Relaxed point defects in Zn3Ta2O8 (C2/c)

Each is one defect in a periodic cell, named by the atoms that it adds and removes. Nearby atoms may have rearranged, and its site needn't be the most stable one. Unless it was free, the lattice is the bulk crystal's, which may come from another functional.

Ta in place of one Zn atom (O64Ta17Zn23, charge +2, atomic moments summing to 0.8 μB), loosely relaxed in r2SCAN:
104
Lattice="-4.6877 0 -8.5331 8.8657 -8.4105 -0.0038 -8.8657 -8.4105 0.0038" pbc="T T T"
Zn -6.077 -12.409 -8.494
Zn -1.653 -8.243 -8.507
Ta -3.334 -4.341 -8.501
Zn -6.664 -3.33 -7.873
O -8.98 -7.29 -7.756
O -0.101 -7.311 -7.754
O -4.605 -3.037 -7.804
O -9.293 -11.809 -7.652
O -0.199 -11.728 -7.657
O -4.558 -11.49 -7.74
O -4.803 -15.96 -7.642
O -4.767 -7.605 -7.629
Ta -0.016 -5.453 -7.475
Ta -8.938 -5.432 -7.452
Ta -4.459 -1.073 -7.456
O 2.232 -9.717 -7.359
Ta -4.464 -9.631 -7.4
O -2.218 -5.467 -7.38
O -7.022 -13.65 -7.316
O -2.158 -13.714 -7.306
O -6.607 -9.583 -7.299
O -11.447 -9.47 -7.317
O -2.576 -9.46 -7.29
O -7.049 -5.162 -7.265
Zn -5.757 -6.399 -6.454
Zn -1.259 -10.639 -6.437
Zn 3.134 -6.389 -6.375
Zn -1.278 -2.208 -6.359
O -4.403 -5.233 -5.59
O -0.42 -13.774 -5.501
O -4.422 -13.639 -5.522
O -4.828 -9.577 -5.475
O 0.021 -9.459 -5.514
O 4.014 -9.514 -5.535
O -8.851 -9.438 -5.51
O -0.436 -5.342 -5.548
Ta -2.53 -13.828 -5.352
Ta -6.958 -9.608 -5.36
Ta 1.901 -9.606 -5.311
Ta -2.52 -5.401 -5.291
O -2.248 -11.756 -5.175
O -6.674 -7.557 -5.171
O 2.154 -7.569 -5.182
O -2.479 -15.698 -5.079
O 2.002 -11.497 -5.119
O -2.248 -3.362 -5.137
O -6.908 -11.479 -5.045
O -2.456 -7.268 -5.036
Zn 0.679 -12.822 -4.252
Zn -5.365 -12.418 -4.331
Zn -9.795 -8.202 -4.342
Zn -0.925 -8.231 -4.331
Zn 0.664 -4.405 -4.26
Zn -5.338 -4.041 -4.34
Zn -3.763 -8.596 -4.208
Zn 5.115 -8.629 -4.213
O -2.23 -9.554 -3.482
O -6.646 -5.332 -3.506
O 2.198 -5.347 -3.498
O -2.201 -1.146 -3.486
O -2.444 -13.474 -3.383
O -6.834 -9.254 -3.375
O 2.01 -9.299 -3.379
O -2.429 -5.074 -3.36
Ta -2.145 -11.42 -3.231
Ta -6.563 -7.198 -3.197
Ta 2.272 -7.206 -3.189
O -0.264 -11.593 -3.051
O 4.162 -7.39 -3.055
O -8.713 -7.251 -3.066
O -4.27 -3.088 -3.057
Ta -2.132 -3.002 -3.127
O -4.3 -11.485 -3.03
O -4.679 -7.359 -3.018
O 0.155 -7.298 -3.04
O -0.239 -3.211 -3.003
Zn -3.41 -14.636 -2.151
Zn -7.848 -10.368 -2.196
Zn 1.033 -10.445 -2.134
Zn -3.382 -6.205 -2.087
O 6.775 -7.383 -1.256
Ta -0.2 -15.604 -1.154
O 2.332 -11.592 -1.238
O -2.51 -11.489 -1.227
O -2.08 -7.388 -1.239
O -6.939 -7.272 -1.243
O 1.95 -7.304 -1.249
O 2.319 -3.153 -1.165
O -2.513 -3.026 -1.219
Ta -4.519 -11.409 -1.088
Ta 4.217 -11.431 -1.135
Ta -0.191 -7.328 -1.088
O 0.082 -9.299 -0.889
O -4.39 -5.06 -0.889
O 4.482 -5.078 -0.905
O 0.088 -0.833 -0.908
O -0.121 -13.754 -0.797
O -4.529 -9.556 -0.781
O 4.304 -9.562 -0.816
O 0.004 -5.439 -0.687
Zn 5.861 -8.651 -0.088
Zn 1.412 -12.826 -0.043
Zn -2.988 -8.615 -0.022
Zn -5.825 -8.225 -0.008

One Zn vacancy (O128Ta32Zn47, charge -2), relaxed in r2SCAN:
207
Lattice="-4.6877 8.4105 -8.5331 -4.6877 -8.4105 -8.5331 -13.0437 8.4105 8.5407" pbc="T T T"
O -9.455 0.854 -16.173
Zn -10.425 2.002 -14.927
O -9.525 -1.147 -14.04
O -11.39 0.832 -13.713
Zn -8.457 -0.189 -12.767
Zn -12.886 4.009 -12.739
O -11.345 3.047 -12.062
O -6.928 -1.142 -12.023
O -7.087 3.345 -11.906
Ta -6.851 -3.01 -11.716
Ta -11.29 1.186 -11.726
O -9.387 1.03 -11.57
O -13.836 5.265 -11.603
O -8.936 5.324 -11.582
Zn -8.079 2.199 -10.676
O -11.186 5.33 -9.884
O -7.19 -3.072 -9.765
O -6.771 1.022 -9.788
O -11.637 1.086 -9.792
O -16.051 5.337 -9.758
O -7.159 5.363 -9.761
Ta -9.319 -3.005 -9.614
Ta -13.737 1.262 -9.642
Ta -18.159 5.404 -9.602
Ta -9.399 5.375 -9.626
O -13.839 3.056 -9.491
O -9.023 3.348 -9.446
O -9.238 -1.143 -9.321
O -18.102 7.275 -9.304
O -9.235 7.263 -9.31
Zn -7.702 -0.193 -8.571
Zn -7.71 8.184 -8.596
Zn -16.579 8.254 -8.586
Zn -6.116 -4.01 -8.483
Zn -10.544 0.215 -8.483
Zn -14.833 4.38 -8.532
Zn -6.155 4.389 -8.453
O -4.579 -3.065 -7.754
O -8.979 1.113 -7.775
O -4.584 5.338 -7.754
O -13.653 0.863 -7.674
O -9.207 -3.348 -7.639
O -4.778 0.853 -7.629
O -9.243 5.037 -7.642
O -18.068 5.058 -7.625
O -13.57 5.42 -7.604
Ta -9.013 2.998 -7.462
Ta -4.501 7.202 -7.452
Ta -4.509 -1.195 -7.439
Ta -13.377 7.214 -7.427
O -7.044 -5.238 -7.287
O -6.625 -1.143 -7.296
O -11.481 -1.031 -7.302
O -11.011 2.893 -7.276
O -15.892 3.177 -7.314
O -7.076 3.162 -7.274
O -6.613 7.27 -7.312
O -20.336 7.371 -7.291
O -15.528 7.362 -7.272
O -11.478 7.412 -7.273
Zn -10.184 -2.198 -6.4
Zn -14.588 2.012 -6.419
Zn -5.77 2.019 -6.408
Zn -19.026 6.212 -6.388
Zn -10.222 6.182 -6.432
Zn -14.624 10.424 -6.39
O -9.285 -5.331 -5.497
O -4.429 -5.238 -5.508
O -13.725 -1.114 -5.513
O -4.851 -1.142 -5.49
O -8.876 -1.033 -5.505
O -18.138 3.072 -5.498
O -13.315 3.148 -5.474
O -9.266 3.076 -5.481
O -4.426 3.159 -5.509
O -13.744 7.338 -5.466
O -8.869 7.336 -5.527
O -17.743 7.386 -5.481
Ta -11.409 2.993 -5.431
Ta -6.98 7.196 -5.366
Ta -6.984 -1.2 -5.338
Ta -15.837 7.242 -5.345
Ta -20.266 11.433 -5.339
Ta -11.41 11.422 -5.345
O -11.158 -3.344 -5.163
O -15.575 0.867 -5.163
O -6.698 0.851 -5.157
O -11.164 5.035 -5.18
O -19.999 5.056 -5.154
O -6.874 5.331 -5.059
O -15.607 9.306 -5.132
O -6.895 -3.068 -5.049
O -11.34 1.133 -5.011
O -15.774 5.37 -5.032
O -20.192 9.557 -5.039
O -11.318 9.558 -5.033
Zn -5.362 -4.007 -4.297
Zn -9.8 0.201 -4.295
Zn -14.231 4.411 -4.334
Zn -5.357 4.381 -4.307
Zn -18.663 8.616 -4.289
Zn -9.798 8.562 -4.319
Zn -12.643 -0.184 -4.233
Zn -3.767 -0.201 -4.218
Zn -17.066 4.03 -4.224
Zn -8.189 4.008 -4.233
Zn -12.628 8.236 -4.201
Zn -17.073 12.433 -4.222
O -11.118 -1.134 -3.475
O -2.225 -1.134 -3.489
O -15.544 3.077 -3.48
O -6.658 3.061 -3.479
O -11.11 7.238 -3.526
O -15.543 11.499 -3.459
O -6.896 -0.851 -3.373
O -2.425 3.346 -3.378
O -11.274 3.354 -3.375
O -6.839 7.533 -3.395
O -15.731 7.582 -3.353
O -11.311 11.771 -3.375
Ta -11.036 -3.001 -3.174
Ta -15.464 1.209 -3.187
Ta -6.603 1.19 -3.175
Ta -11.021 5.361 -3.203
Ta -15.458 9.629 -3.161
Ta -2.163 -3.003 -3.144
O -8.698 9.522 -3.079
O -13.577 1.035 -3.016
O -4.701 1.025 -3.023
O -8.712 1.142 -3.028
O -18 5.245 -3.015
O -9.123 5.247 -3.045
O -13.159 5.346 -3.041
O -4.279 5.332 -3.034
O -13.567 9.47 -3.013
O -17.585 9.563 -3.015
O -17.984 13.655 -3.024
O -13.162 13.76 -3.025
Zn -12.257 2.221 -2.166
Zn -7.872 -2.019 -2.092
Zn -3.398 2.199 -2.135
Zn -16.689 6.417 -2.131
Zn -7.826 6.415 -2.146
Zn -12.222 10.606 -2.107
O -10.959 1.06 -1.25
O -10.955 9.366 -1.297
O -2.087 1.034 -1.237
O -15.807 1.142 -1.23
O -6.938 1.142 -1.224
O -15.391 5.24 -1.243
O -6.521 5.237 -1.244
O -11.38 5.336 -1.241
O -15.807 9.554 -1.209
O -15.374 13.656 -1.222
Ta -17.926 1.198 -1.076
Ta -9.065 1.215 -1.067
Ta -13.492 5.405 -1.1
Ta -17.929 9.616 -1.067
O -8.818 -0.836 -0.874
O -4.355 3.349 -0.89
O -13.237 3.35 -0.901
O -8.81 7.506 -0.897
O -17.655 7.557 -0.879
O -13.221 11.76 -0.889
O -17.853 3.068 -0.769
O -8.985 3.093 -0.799
O -13.432 7.271 -0.78
O -17.859 11.479 -0.753
Zn -11.87 8.202 -0.07
Zn -14.728 0.189 0.039
Zn -5.845 0.168 0.026
Zn -16.317 4.019 -0.04
Zn -7.456 4.022 -0.036
Zn -10.291 4.41 0.039
Zn -16.318 12.427 -0.036
Zn -14.716 8.604 0.053
O -13.208 1.149 0.779
O -4.315 1.137 0.777
O -8.759 5.33 0.812
O -13.174 9.548 0.776
O -8.969 0.907 0.892
O -13.388 5.065 0.887
Ta -8.688 7.215 1.041
Ta -13.124 3.017 1.079
Ta -4.253 2.999 1.089
Ta -13.08 11.418 1.086
O -15.24 3.079 1.237
O -6.372 3.074 1.234
O -11.231 3.184 1.236
O -10.812 7.261 1.225
O -15.232 11.476 1.234
O -15.655 7.378 1.252
Zn -14.344 6.207 2.144
O -13.454 3.071 3.032
O -8.618 3.167 3.039
O -13.035 7.381 3.022
Ta -11.134 7.218 3.176
Ta -15.576 11.41 3.175
O -15.304 5.059 3.384
O -11.071 5.349 3.489
O -15.5 9.545 3.491
Zn -9.546 4.398 4.236
Zn -13.967 8.592 4.23
O -11.04 7.563 5.16
O -12.899 9.55 5.505
Zn -11.992 6.402 6.401
O -12.959 7.558 7.642
